Relaxed crystal structures

HgCdSeS (R3m), relaxed in r2SCAN+rVV10:
{"group": "R3m", "cell": {"a": 4.239, "c": 20.782}, "sites": [["Hg", "3a", 0, 0, 0], ["Cd", "3a", 0, 0, 0.4917], ["Se", "3a", 0, 0, 0.6192], ["S", "3a", 0, 0, 0.1227]]}

HgCdSeS (Cc), relaxed in r2SCAN+rVV10:
{"group": "Cc", "cell": {"a": 8.474, "b": 8.472, "c": 7.346, "beta": 125.19}, "sites": [["Hg", "4a", 0.0065, 0.8681, 0], ["Cd", "4a", 0.4916, 0.8827, 0.0002], ["Se", "4a", 0.8724, 0.8733, 0.2499], ["S", "4a", 0.3757, 0.8767, 0.2502]]}

Lu2Se2S (Immm), relaxed in r2SCAN+rVV10:
{"group": "Immm", "cell": {"a": 3.865, "b": 5.542, "c": 11.87}, "sites": [["Lu", "4i", 0, 0, 0.1574], ["Se", "4j", 0.5, 0, 0.3249], ["S", "2b", 0, 0.5, 0.5]]}

Lu2Se2S (Fddd), relaxed in r2SCAN+rVV10:
{"group": "Fddd", "origin": 1, "cell": {"a": 10.762, "b": 8.016, "c": 23.611}, "sites": [["Lu", "16g", 0, 0, 0.0824], ["Lu", "16g", 0, 0, 0.2524], ["S", "16f", 0, 0.2273, 0], ["Se", "32h", -0.007, 0.2431, 0.1681]]}

CsSnSeS2 (P-1), relaxed in r2SCAN+rVV10:
{"group": "P-1", "cell": {"a": 6.856, "b": 7.946, "c": 6.918, "alpha": 93.35, "beta": 109.93, "gamma": 115.31}, "sites": [["Cs", "2i", 0.233, 0.3725, 0.1738], ["Sn", "2i", 0.2276, 0.9325, 0.5187], ["Se", "2i", 0.19, 0.6153, 0.6283], ["S", "2i", 0.222, 0.2057, 0.6869], ["S", "2i", 0.3344, 0.9481, 0.2191]]}

CsSnS3 (P-1), relaxed in r2SCAN+rVV10:
{"group": "P-1", "cell": {"a": 6.795, "b": 7.705, "c": 7.01, "alpha": 94.51, "beta": 109.38, "gamma": 115.46}, "sites": [["Cs", "2i", 0.234, 0.3698, 0.1848], ["Sn", "2i", 0.224, 0.9258, 0.5164], ["S", "2i", 0.1695, 0.6068, 0.6109], ["S", "2i", 0.2219, 0.2069, 0.6969], ["S", "2i", 0.3385, 0.9458, 0.2237]]}
